Relaxed structures from a DFT study of interstitial C in ZrO2 (P21/c)

They can include metastable forms, forms that only their symmetry keeps from distorting, and reference structures, such as a clean host or a free molecule. Many lattices were held, and may come from another functional. Learned potentials proposed many of the starting structures, and made any amorphous part.

A supercell with the defect (1 C, 96 O and 48 Zr atoms, charge +1, net moment 1 μB), relaxed in HSE06:
145
Lattice="-4.2917 -10.4497 -5.2508 4.2917 -10.4497 5.2508 -11.1685 5.2249 5.2802" pbc="T T T"
Zr -3.378 -10.219 -3.727
O -4.947 -9.101 -2.746
O -4.495 -11.783 -2.495
O -4.49 -6.562 -2.501
O -2.609 -4.293 -1.863
O -2.638 -14.79 -1.825
O -7.761 -9.536 -1.835
O -2.609 -9.537 -1.838
Zr -6.05 -10.657 -1.516
Zr -6.057 -5.438 -1.52
Zr -3.833 -13.286 -1.089
Zr -8.96 -8.063 -1.095
Zr -3.813 -8.05 -1.096
O -2.1 -17.418 -0.814
O -2.145 -12.16 -0.795
O -7.248 -12.139 -0.756
O -12.4 -6.943 -0.774
O -7.264 -6.924 -0.766
O -2.109 -6.931 -0.778
O -0.21 -19.632 -0.121
O -5.402 -14.404 -0.104
O -0.261 -14.449 -0.128
O -10.535 -9.163 -0.106
O -5.381 -9.168 -0.115
O -0.247 -9.182 -0.143
O -10.53 -3.963 -0.103
O -0.226 -3.957 -0.118
O -5.371 -3.944 -0.117
O -4.928 -11.713 0.145
O -10.072 -6.485 0.142
O -4.923 -6.487 0.125
O -3.072 -13.972 0.798
O -8.198 -8.73 0.796
O -3.055 -8.736 0.806
O -13.334 -3.511 0.815
O -3.029 -3.52 0.787
O -8.22 -3.515 0.906
Zr -1.343 -18.071 1.1
Zr -6.484 -12.836 1.136
Zr -1.378 -12.843 1.13
Zr -1.334 -7.653 1.127
Zr -11.662 -7.616 1.116
Zr -6.489 -7.614 1.103
Zr -11.639 -2.391 1.132
Zr -6.488 -2.383 1.105
Zr -1.334 -2.382 1.116
Zr 1.023 -10.268 1.429
Zr -4.252 -15.462 1.537
Zr 0.905 -15.461 1.518
Zr -9.398 -10.216 1.538
Zr -4.252 -10.228 1.538
Zr -9.417 -5.062 1.512
Zr -4.191 -5.003 1.505
Zr 0.901 -4.993 1.537
Zr -4.237 0.222 1.527
O -2.54 -16.582 1.843
O -2.514 -6.127 1.843
O -7.673 -0.874 1.837
O -2.562 -11.361 1.858
O -7.699 -11.335 1.866
O -12.829 -6.099 1.854
O -7.652 -6.1 1.897
O -2.545 -0.911 1.866
O -5.809 -14.334 2.527
O -0.66 -14.343 2.5
O -10.988 -9.118 2.526
O -5.812 -9.106 2.519
O -0.663 -9.125 2.5
O -10.863 -3.864 2.54
O -5.797 -3.894 2.513
O -0.667 -3.88 2.518
O -5.81 1.333 2.514
O -0.212 -11.807 2.748
O -0.192 -6.574 2.747
O -5.366 -17.024 2.761
O -10.511 -11.797 2.771
O -5.37 -11.797 2.786
O -10.527 -6.585 2.763
O -5.287 -6.592 2.752
O -5.353 -1.351 2.753
O -10.527 -1.311 2.789
O -8.636 -14.771 3.43
O -3.486 -14.779 3.45
O -3.479 -9.569 3.439
O 1.7 -9.579 3.387
O -8.62 -9.476 3.417
O -3.486 -4.333 3.432
O -8.645 0.868 3.465
Zr -6.927 -15.888 3.73
Zr -12.107 -10.699 3.742
Zr -6.939 -10.663 3.747
Zr -1.741 -10.671 3.719
Zr -1.761 -5.453 3.743
Zr -6.694 -5.395 3.704
O -8.717 -4.576 3.697
Zr -6.912 -0.219 3.737
Zr -12.098 -5.455 3.765
Zr -12.11 -0.207 3.763
Zr 0.476 -13.263 4.145
Zr 0.488 -8.101 4.114
Zr -9.833 -13.277 4.177
Zr -4.675 -13.282 4.182
Zr -9.961 -8.128 4.159
Zr -4.651 -8.093 4.167
Zr -4.63 -2.794 4.174
Zr -9.9 -2.723 4.238
Zr -9.823 2.394 4.189
O -8.082 -1.805 4.403
O -2.965 -12.182 4.487
O -8.126 -12.147 4.493
O 2.178 -12.147 4.511
O -2.97 -6.943 4.476
O -8.347 -6.69 4.479
C -8.812 -5.412 4.82
O -6.261 -9.167 5.147
O -1.088 -9.179 5.13
O -6.185 -3.923 5.139
O -10.943 -11.734 5.403
O -5.789 -11.717 5.41
O -0.629 -11.714 5.377
O -11.034 -6.575 5.4
O -5.855 -6.507 5.365
O -0.633 -6.496 5.38
O -10.949 -1.264 5.392
O -5.792 -1.24 5.382
O -10.933 3.953 5.408
O -9.047 -8.751 5.999
O 1.257 -8.759 6.02
O -3.924 -8.726 6.073
O -3.899 -3.492 6.074
O -9.084 1.749 6.087
O -9.173 -3.273 6.185
Zr -7.332 -7.67 6.431
Zr -2.19 -7.616 6.36
Zr -7.357 -2.382 6.376
Zr -5.093 -10.237 6.803
Zr -5.102 -4.992 6.8
O -8.555 -11.35 7.118
O -3.4 -6.116 7.091
O -8.509 -0.817 7.062
O -8.562 -6.273 7.215
O -6.672 -9.097 7.787
O -6.684 -3.89 7.757
O -6.191 -6.571 8.024
Zr -7.781 -5.462 9.024
